Relaxed structures: amorphous Sn55In29Al16 oxide

A learned potential made each cell by melting and quenching, and DFT then relaxed it at 0 K.

A cell of the glass, with its volume free (Al6In10O64Sn20), relaxed in r2SCAN+rVV10:
100
Lattice="10.909 0 0 0 10.909 0 0 0 10.909" pbc="T T T"
O 0.8 9.333 0.127
Sn 5.549 4.267 0.181
O 1.864 6.763 0.206
O 6.402 7.931 0.3
O 6.164 0.11 0.463
In 10.477 2.771 0.457
Al 2.625 5.154 0.491
O 8.89 9.529 0.574
O 4.371 5.858 0.705
O 3.525 1.1 0.906
Sn 2.005 10.714 0.935
Sn 0.161 7.668 1.015
O 9.004 1.347 1.089
O 9.52 6.419 1.171
In 6.989 1.756 1.433
O 6.967 5.478 1.371
O 5.409 3.096 1.837
Sn 5.539 7.044 1.864
O 0.458 0.514 2.026
Sn 9.448 10.634 2.144
O 2.361 4.89 2.252
O 10.292 3.542 2.388
O 10.244 8.849 2.514
O 3.976 8.091 2.584
Sn 8.461 6.001 2.782
In 4.032 2.011 2.881
O 1.061 7.252 2.919
O 2.399 10.13 2.896
O 5.055 0.085 3.023
O 7.131 7.482 3.037
O 7.735 1.896 3.416
Sn 2.833 6.521 3.517
In 1.062 3.962 3.647
O 4.818 5.952 3.629
O 2.117 2.157 3.698
Al 9.251 2.84 3.752
O 8.14 10.185 3.773
Sn 1.179 0.375 4.018
O 8.299 4.48 4.01
Al 10.826 8.118 3.988
O 10.138 1.121 4.074
Sn 3.95 9.568 4.057
Sn 6.511 0.524 4.384
O 9.489 6.979 4.376
O 5.272 2.059 4.682
O 1.72 5.512 4.917
In 7.508 8.414 4.865
O 0.233 9.612 4.905
O 10.42 3.474 5.074
O 2.927 8.032 5.055
O 5.703 9.533 5.097
O 3.966 4.089 5.444
O 2.757 10.872 5.385
Sn 5.388 5.598 5.516
In 9.466 10.778 5.647
O 7.014 6.704 5.849
In 8.656 5.416 5.938
O 7.538 0.649 6.106
O 6.492 4.213 6.367
O 8.748 9.024 6.478
Sn 5.104 2.785 6.575
Al 10.403 3.039 6.773
In 2.539 4.827 6.791
O 4.143 6.409 6.837
Al 2.933 7.656 6.804
O 4.93 0.715 6.867
O 10.152 1.316 6.958
O 8.925 3.841 7.257
Sn 3.093 0.137 7.402
O 9.923 6.445 7.351
O 0.731 4.026 7.608
O 2.976 9.1 7.81
Sn 6.713 0.363 7.888
O 3.519 3.281 7.868
O 1.824 6.691 7.949
O 1.554 1.291 7.963
Sn 9.63 8.289 8.125
O 6.492 2.317 8.184
O 0.126 9.707 8.316
Sn 10.508 0.655 8.839
Sn 0.08 5.48 8.902
O 8.414 10.782 8.917
Sn 7.908 3.563 8.972
O 5.734 10.052 9.119
O 3.774 0.924 9.238
O 7.99 8.038 9.171
O 9.679 2.39 9.437
O 6.516 5.092 9.439
Sn 2.503 2.494 9.468
In 2.047 8.305 9.603
O 10.7 7.331 9.726
O 9.248 4.916 9.815
O 1.138 4.224 10.35
Sn 7.288 9.574 10.397
Al 4.567 0.001 10.543
O 1.003 1.315 10.469
In 7.864 6.422 10.477
O 3.583 3.779 10.607
O 7.109 2.996 10.731
O 3.372 9.591 10.742

A cell of the glass, with its volume free (Al5In11O64Sn20), relaxed in r2SCAN+rVV10:
100
Lattice="10.8265 0 0 0 10.8265 0 0 0 10.8265" pbc="T T T"
Sn 10.76 6.802 0.04
In 9.291 9.721 0.013
O 2.749 1.055 0.086
In 3.09 5.222 0.181
Sn 6.784 3.436 0.53
O 8.475 7.636 0.537
O 0.458 10.24 0.464
O 4.625 3.962 0.821
O 5.835 8.465 1.133
Sn 10.684 3.398 1.216
Sn 6.09 10.605 1.218
O 5.622 1.709 1.402
O 2.014 3.652 1.434
Sn 3.61 2.287 1.494
O 8.656 3.405 1.605
O 7.988 10.077 1.655
O 4.071 6.272 1.902
O 0.115 7.33 1.903
O 0.11 1.623 2.068
In 1.449 10.626 2.177
O 6.483 4.258 2.407
Sn 7.839 7.973 2.382
Al 4.834 4.832 2.628
Sn 4.405 8.092 2.697
O 2.529 8.904 2.719
O 2.998 1.009 2.93
O 0.127 4.607 2.92
O 5.03 10.071 2.852
O 8.471 5.964 2.98
Al 8.091 4.2 3.177
O 3.906 3.439 3.298
O 6.262 7.655 3.517
Sn 10.38 6.433 3.619
In 1.848 3.729 3.794
O 9.15 8.183 3.836
O 0.145 10.296 3.819
In 9.954 1.352 3.868
O 8.977 3.066 4.312
Sn 4.341 0.357 4.445
O 6.066 1.485 4.395
O 5.018 5.397 4.354
Al 2.156 8.747 4.447
O 3.639 7.777 4.67
O 0.844 2.221 4.771
O 0.735 7.778 4.816
O 7.261 4.516 4.92
O 8.53 0.163 5.01
In 5.431 3.298 5.109
O 2.04 5.31 5.118
In 6.901 6.527 5.158
Sn 9.781 9.432 5.234
O 2.642 10.269 5.238
O 9.908 5.668 5.502
O 5.661 10.169 5.637
O 3.612 1.863 5.675
Al 6.998 0.65 5.806
Sn 3.791 6.069 5.785
Sn 1.734 1.103 6.116
Sn 8.783 3.941 6.181
O 7.702 8.158 6.157
O 0.147 10.742 6.478
In 0.848 6.535 6.6
O 7.002 2.314 6.728
O 4.534 4.268 6.772
O 5.448 6.843 6.755
O 10.057 8.374 6.914
Sn 6.124 8.908 7.212
O 7.78 5.32 7.369
O 1.707 2.604 7.477
O 9.859 3.055 7.533
O 2.793 6.177 7.506
O 7.119 10.72 7.575
O 1.666 8.342 7.72
In 8.814 7.048 7.922
Sn 3.571 3.025 8.077
O 4.351 9.091 8.114
O 4.37 1.151 8.192
O 10.649 5.753 8.231
Sn 0.259 9.615 8.172
In 5.924 5.19 8.315
Sn 6.459 1.498 8.631
O 1.77 0.118 8.739
Sn 0.38 3.845 8.779
O 7.122 7.959 8.797
Sn 3.103 7.625 8.944
O 5.37 3.288 9.071
O 9.996 0.067 9.264
O 2.405 4.06 9.365
O 10.14 8.161 9.532
Sn 3.702 10.578 9.496
O 4.583 6.34 9.644
Al 0.81 0.76 10.147
O 5.693 10.754 10.097
O 7.587 2.056 10.154
O 0.228 2.416 10.226
O 7.016 5.157 10.284
O 1.838 6.688 10.314
In 6.403 7.122 10.531
O 3.219 8.955 10.484
O 10.502 4.851 10.645

A cell of the glass, with its volume free (Al6In10O62Sn19), relaxed in r2SCAN+rVV10:
97
Lattice="10.6398 0 0 0 10.6398 0 0 0 10.6398" pbc="T T T"
O 7.587 3.276 0.3
O 6.324 8.719 0.283
O 2.756 1.311 0.495
Sn 5.3 7.005 0.468
O 0.905 3.964 0.595
Sn 7.972 5.192 0.563
O 0.526 8.658 0.625
Sn 9.653 10.165 0.706
In 4.185 2.773 0.81
O 9.453 6.458 0.818
O 5.794 1.389 0.905
Sn 5.138 10.143 0.977
O 0.361 0.913 1.141
O 3.448 4.667 1.146
O 6.162 5.495 1.46
O 3.27 9.581 1.689
O 4.36 6.912 2.296
O 8.987 9.21 2.347
In 7.111 2.525 2.43
O 8.318 4.346 2.445
Sn 1.711 4.385 2.447
O 1.441 6.394 2.409
In 10.352 7.559 2.434
Sn 2.014 0.539 2.47
O 2.504 2.539 2.724
O 8.75 1.256 2.769
O 5.206 3.416 2.778
Al 4.896 5.243 2.806
O 5.916 9.675 2.814
In 2.839 7.814 3.327
O 1.273 9.171 3.373
Sn 7.73 10.223 3.57
O 3.544 0.534 3.897
O 0.655 0.783 4.048
O 6.232 1.122 4.027
O 3.238 4.824 3.952
O 9.376 6.464 3.98
O 0.467 3.899 4.08
O 6.045 5.735 4.158
Sn 7.91 5.087 4.257
Sn 9.888 2.152 4.417
In 3.964 2.57 4.364
Al 4.968 10.243 4.373
O 4.31 8.565 4.577
O 8.034 3.107 4.687
O 7.371 8.641 4.998
Al 0.874 9.862 5.071
O 8.543 0.417 5.277
O 10.126 8.711 5.311
O 1.529 6.767 5.354
In 5.619 7.368 5.536
Sn 1.955 4.723 5.653
Sn 10.162 6.691 5.816
In 6.886 1.749 6.022
O 2.511 2.863 6.049
O 2.204 9.226 6.136
O 5.6 10.525 6.091
O 5.099 2.81 6.186
O 8.506 5.385 6.208
O 9.961 2.434 6.429
Sn 8.586 9.356 6.472
O 0.45 0.193 6.555
O 0.28 5.02 6.78
O 6.081 5.984 6.921
O 3.163 5.533 7.067
Sn 2.515 7.45 7.251
O 4.418 8.084 7.384
O 9.32 7.586 7.483
Sn 9.347 3.962 7.599
Al 1.819 10.384 7.579
O 3.37 0.686 7.667
Sn 3.764 2.699 7.689
Al 10.226 1.181 7.756
O 7.593 2.806 7.804
O 8.833 0.046 7.94
O 7.064 8.71 7.932
Sn 4.877 9.935 7.878
Sn 7.464 6.634 8.054
O 1.795 8.878 8.531
O 6.333 0.361 8.751
O 1.23 6.444 8.846
O 0.9 0.628 8.936
O 10.097 2.627 8.965
O 2.381 3.333 9.025
O 8.882 5.38 8.996
Al 7.727 9.9 9.202
O 5.004 2.881 9.344
Sn 6.885 2.087 9.576
In 10.22 7.28 9.654
O 4.189 9.846 9.82
O 6.713 6.252 9.851
O 8.948 8.862 9.95
In 2.381 5.212 9.991
O 3.559 7.007 10.149
Sn 1.09 2.171 10.219
O 8.133 0.544 10.474
In 2.463 8.836 10.466

A cell of the glass, with its volume free (Al6In10O64Sn20), relaxed in r2SCAN+rVV10:
100
Lattice="10.8436 0 0 0 10.8436 0 0 0 10.8436" pbc="T T T"
Sn 4.002 0.042 0.018
Sn 8.517 8.044 0.08
Al 6.263 2.451 0.189
O 8.417 6.045 0.42
O 6.565 8.114 0.441
O 4.331 6.516 0.739
O 1.538 7.212 0.759
O 4.757 3.2 0.92
O 4.156 9.09 0.941
O 2.065 4.068 1.01
Al 9.851 5.175 1.02
O 5.632 0.698 1.05
O 2.674 1.067 1.223
O 9.785 3.483 1.324
In 5.65 5.048 1.41
O 0.998 9.703 1.505
O 7.153 2.508 1.91
In 2.7 5.977 1.897
O 9.279 8.436 1.993
Sn 3.249 2.822 2.108
Sn 0.452 7.981 2.299
In 5.712 8.543 2.268
O 10.687 5.978 2.438
Sn 1.309 0.357 2.639
O 9.985 0.71 2.728
O 6.287 6.516 2.694
Sn 8.963 2.569 2.839
O 7.119 10.126 2.811
Sn 6.144 1.075 3.002
O 3.827 4.623 3.038
O 1.624 2.235 3.269
O 2.057 7.347 3.373
O 4.404 1.918 3.54
Sn 8.978 9.852 3.464
O 8.587 5.024 3.564
Al 10.326 5.118 4.027
O 10.815 9.112 4.097
O 2.626 10.615 4.146
O 4.948 8.273 4.176
O 7.635 1.738 4.268
O 10.162 3.292 4.273
Sn 7.279 6.224 4.337
O 1.314 4.792 4.567
O 7.65 8.251 4.733
In 3.006 8.508 4.735
O 5.404 0.089 4.796
O 6.1 4.604 4.919
Al 3.775 0.927 5.031
Sn 1.067 2.803 5.144
In 4.026 4.488 5.113
O 9.209 10.714 5.284
O 10.201 6.129 5.575
Sn 6.043 9.203 5.644
O 3.169 2.633 5.662
O 0.791 1.031 5.999
Sn 0.158 9.896 6.032
Sn 7.926 1.121 6.206
O 3.073 6.077 6.209
O 7.506 6.107 6.392
O 1.899 8.861 6.399
Sn 1.147 5.562 6.487
O 8.676 3.008 6.67
Sn 6.921 4.123 6.752
O 4.575 8.418 6.773
O 3.606 0.46 6.868
O 6.261 2.173 6.873
O 0.836 3.659 6.991
O 9.567 8.803 7.038
O 6.928 10.327 7.05
Sn 9.149 6.902 7.25
O 4.952 4.37 7.386
In 4.377 2.303 7.853
O 0.223 6.628 7.909
O 8.984 0.829 7.974
Sn 3.322 9.547 7.958
O 0.662 10.306 7.996
In 1.363 1.371 8.085
In 4.084 6.195 8.107
O 8.041 4.561 8.507
Sn 8.944 2.716 8.778
In 9.777 9.889 8.89
O 2.664 2.664 9.006
O 2.28 5.408 9.005
O 8.183 7.142 8.98
O 2.937 7.866 9.059
In 6.718 0.014 9.158
O 5.66 6.592 9.338
O 10.832 2.5 9.401
O 5.025 9.515 9.381
O 2.636 10.776 9.409
O 5.16 1.45 9.611
Al 7.271 5.677 9.737
Sn 1.116 7.019 9.701
O 7.639 1.858 9.991
Sn 1.409 3.875 9.983
O 10.428 8.287 10.125
O 8.247 9.916 10.207
O 0.012 5.288 10.371
Al 4.942 7.9 10.475
O 6.634 4.263 10.624

A cell of the glass, with its volume free (Al5In11O64Sn20), relaxed in r2SCAN+rVV10:
100
Lattice="10.7336 0 0 0 10.7336 0 0 0 10.7336" pbc="T T T"
O 3.124 1.865 0.011
O 8.055 0.849 0.097
O 5.978 3.446 0.101
O 8.236 5.838 0.337
O 1.014 7.319 0.527
O 5.605 6.067 0.595
Sn 9.675 7.25 0.69
Sn 2.041 3.485 0.822
In 1.829 9.52 0.823
O 4.03 8.623 1.127
In 4.715 2.052 1.32
O 9.063 9.042 1.276
Sn 7.224 10.097 1.297
Sn 6.825 4.709 1.459
O 0.221 0.257 1.676
O 5.584 0.346 1.851
O 0.857 4.75 1.942
O 3.218 5.927 2.098
Sn 4.878 7.074 2.214
O 8.223 3.614 2.27
O 2.7 10.617 2.43
O 2.64 2.616 2.485
O 9.724 6.389 2.534
Sn 1.448 6.673 2.54
O 5.381 3.616 2.59
O 6.439 8.693 2.707
Al 9.916 9.726 2.711
O 0.719 8.584 2.76
O 8.27 0.05 2.93
Sn 9.902 4.346 2.898
Sn 1.36 1.178 3.224
O 6.425 5.918 3.154
In 4.437 9.877 3.189
O 10.395 2.477 3.396
O 3.916 7.911 3.768
O 8.989 8.606 4.053
O 10.569 10.731 4.131
Sn 8.868 1.391 4.3
Sn 5.458 4.351 4.422
In 8.14 6.655 4.361
Al 7.277 9.435 4.48
O 1.394 6.606 4.595
O 5.732 10.4 4.642
O 7.222 2.569 4.823
O 9.516 5.032 4.773
O 2.023 1.494 5.064
O 3.85 5.451 5.083
In 0.176 8.812 5.123
Al 3.057 7.243 5.184
O 6.894 7.941 5.458
O 2.191 8.973 5.546
O 8.031 10.708 5.615
O 4.669 2.971 5.659
O 6.81 5.271 5.67
In 5.856 1.152 6.022
O 9.647 1.961 6.081
In 0.201 5.683 6.255
In 7.871 3.609 6.546
Sn 0.845 1.349 6.622
O 4.057 7.814 6.561
O 10.132 7.569 6.674
Sn 3.406 4.205 6.796
O 10.546 10.283 6.764
Sn 5.861 6.994 6.908
O 4.481 0.198 7.235
Al 8.865 0.497 7.19
O 2.038 5.661 7.21
O 1.31 3.191 7.336
Sn 3.045 9.437 7.33
O 9.507 4.536 7.443
O 7.408 1.621 7.574
O 4.845 5.409 7.585
O 2.067 0.485 7.938
O 7.471 6.774 8.179
O 1.623 8.204 8.234
O 5.906 8.625 8.227
O 4.045 3.089 8.346
Sn 10.485 8.9 8.308
O 8.582 9.793 8.288
O 10.072 1.436 8.456
O 6.927 4.116 8.483
Sn 3.788 1.185 8.931
Sn 10.676 3.383 8.865
Al 7.594 8.464 8.919
Sn 8.516 5.344 9.122
In 1.87 6.409 9.329
Sn 7.144 2.259 9.536
O 10.691 5.343 9.515
O 3.89 6.931 9.51
O 9.29 7.678 9.506
O 3.437 9.87 9.506
In 4.8 4.904 9.599
O 5.58 1.048 9.824
O 8.854 3.377 9.896
Sn 4.844 8.561 9.983
O 0.388 9.825 10.018
O 2.734 4.669 10.183
O 6.785 8.799 10.543
In 10.111 0.814 10.562
O 0.535 2.609 10.627

A cell of the glass, with its volume free (Al6In10O62Sn19), relaxed in r2SCAN+rVV10:
97
Lattice="10.8106 0 0 0 10.8106 0 0 0 10.8106" pbc="T T T"
O 2.604 8.198 0.139
O 4.631 10.005 0.133
Sn 5.265 3.383 0.318
In 8.214 5.78 0.334
Sn 9.899 2.865 0.412
O 1.066 3.412 0.684
O 5.512 7.538 0.978
Sn 1.934 1.473 1.067
O 8.282 1.649 1.218
O 7.564 9.386 1.188
O 10.737 1.138 1.261
Sn 9.195 10.557 1.25
O 3.975 4.524 1.449
O 9.263 4.368 1.501
O 1.339 6.24 1.708
In 3.779 8.838 1.747
O 5.453 1.852 1.756
O 6.48 4.275 1.821
Sn 2.003 4.505 2.263
O 8.278 6.674 2.271
O 2.545 10.643 2.297
Sn 6.683 7.812 2.595
Sn 7.131 2.516 2.703
O 10.046 9.531 2.669
O 2.353 2.519 2.756
Al 4.997 4.853 2.918
O 5.417 9.385 2.909
In 4.142 1.777 3.422
In 9.376 5.215 3.453
O 5.515 6.417 3.584
O 2.925 8.141 3.568
O 0.478 4.344 3.669
O 3.305 5.139 3.769
O 8.365 3.403 4.001
O 5.384 3.437 4.072
O 6.852 1.061 4.187
Sn 2.029 9.875 4.16
O 7.429 8.737 4.259
Sn 9.395 8.806 4.369
O 4.028 0.097 4.577
Sn 5.881 10.074 4.694
O 0.99 0.723 4.773
Sn 3.819 6.791 4.844
O 9.248 6.772 4.95
O 0.458 8.767 4.932
In 1.075 2.917 5.01
O 3.123 2.53 5.369
O 9.121 10.567 5.441
In 8.01 2.193 5.68
O 5.054 8.182 5.658
O 10.089 2.233 6.138
Sn 4.84 3.375 6.117
O 2.558 9.56 6.123
Al 10.681 0.508 6.181
O 2.336 6.692 6.273
O 4.394 5.319 6.369
In 3.163 0.682 6.537
O 6.434 10.104 6.621
O 5.198 1.493 6.729
O 6.736 3.59 6.704
Al 8.89 6.577 6.698
O 1.133 4.093 6.834
In 1.105 8.222 6.857
O 9.021 4.806 7.122
O 8.223 8.425 7.13
Al 8.287 10.258 7.091
O 7.071 6.302 7.285
Sn 6.166 8.106 7.31
O 1.23 0.983 7.412
O 7.895 1.175 7.494
Sn 2.675 5.112 7.507
O 10.337 7.129 7.629
O 10.056 10.23 7.619
In 10.344 3.438 7.94
O 3.678 3.372 8
Al 6.238 0.804 8.129
Sn 7.332 4.559 8.314
O 3.972 0.311 8.489
O 1.474 9.075 8.734
O 4.881 8.272 8.834
O 6.983 10.14 9
Sn 0.422 0.138 9.09
Al 4.006 2.001 9.08
In 9.388 8.231 9.152
O 2.169 5.724 9.271
O 10.453 1.997 9.448
O 5.768 2.109 9.387
Sn 3.286 9.511 9.533
O 8.893 4.086 9.665
O 7.594 7.41 9.862
O 6.264 4.801 9.986
O 1.98 0.227 10.321
O 9.902 9.936 10.28
O 10.161 6.836 10.502
Sn 6.287 8.906 10.455
O 3.489 2.353 10.705
Sn 1.285 6.758 10.659
